Relaxed structures: In0.9375Ga0.0625As0.9375Sb0.0625/In0.75Ga0.25As0.8125Sb0.1875 on InAs(001)

Each layer is strained to the substrate's lattice, and an alloy is one quasirandom cell.

A superlattice of the two layers (As43Ga7In41Sb5), relaxed in r2SCAN:
96
Lattice="8.6069 0 0 0 8.6069 0 0 0 36.367" pbc="T T T"
In 4.316 4.282 0.727
In 8.589 4.285 0.726
In 4.339 0.028 0.757
In 8.563 0.028 0.757
As 2.153 4.286 2.225
As 2.162 0.02 2.251
As 6.439 0.003 2.33
As 6.45 4.307 2.261
In 2.185 2.17 3.785
In 6.422 2.184 3.806
In 2.174 6.439 3.76
In 6.433 6.429 3.816
As 0.006 2.156 5.244
As 0.015 6.454 5.276
As 4.298 2.251 5.38
As 4.291 6.355 5.37
In 0.005 0.023 6.762
In 0.007 4.284 6.768
Ga 4.301 4.304 6.803
In 4.303 8.604 6.804
As 2.236 4.281 8.21
As 6.377 4.283 8.209
As 2.136 0.023 8.296
As 6.477 0.022 8.293
In 2.087 6.432 9.732
In 6.526 6.435 9.738
In 2.17 2.175 9.822
In 6.444 2.172 9.827
As 0.01 2.163 11.347
As 0.008 6.443 11.338
As 4.302 2.154 11.377
Sb 4.303 6.456 11.376
In 0.01 4.304 12.888
In 0.023 8.605 12.889
In 4.291 0.089 12.989
In 4.305 4.217 12.991
As 6.476 0.013 14.44
As 6.487 4.287 14.448
As 2.144 0.004 14.509
As 2.132 4.297 14.468
In 6.443 6.455 15.949
In 6.471 2.148 15.974
In 2.152 2.175 16.017
In 2.179 6.427 16.031
As 8.596 2.139 17.495
As 4.332 2.236 17.526
As 8.575 6.464 17.489
As 4.354 6.36 17.571
In 4.324 0.017 18.999
In 8.586 0.006 19.02
Ga 4.413 4.273 18.962
In 8.495 4.294 18.98
As 6.353 4.2 20.529
Sb 2.247 4.308 20.462
As 2.156 8.601 20.492
As 6.448 0.093 20.552
Ga 6.426 2.123 21.975
In 6.427 6.464 21.967
In 2.157 2.059 22.088
In 2.165 6.548 22.103
As 8.459 2.095 23.438
As 4.433 2.084 23.467
As 8.555 6.511 23.527
As 4.345 6.519 23.563
In 4.381 4.278 24.919
In 8.52 4.281 24.907
In 4.372 0.022 25.14
In 8.523 0.02 25.134
Sb 2.145 4.29 26.525
As 2.155 0.008 26.583
As 6.435 0.003 26.788
Sb 6.455 4.306 26.754
In 2.173 2.085 28.185
Ga 6.438 2.06 28.179
In 2.173 6.517 28.187
Ga 6.438 6.551 28.188
As 8.495 2.097 29.544
As 4.423 2.194 29.626
As 8.486 6.511 29.571
As 4.435 6.41 29.656
Ga 4.465 4.282 31.006
In 8.458 4.288 30.996
In 4.365 0.018 31.153
In 8.539 0.019 31.152
Sb 2.245 4.31 32.432
As 2.147 0.002 32.575
As 6.367 4.21 32.61
As 6.452 0.096 32.748
In 2.155 2.105 34.125
Ga 6.429 2.172 34.099
In 6.432 6.43 34.105
In 2.164 6.511 34.133
As 4.401 2.145 35.546
As 8.492 2.158 35.526
As 4.307 6.469 35.644
As 8.594 6.461 35.617
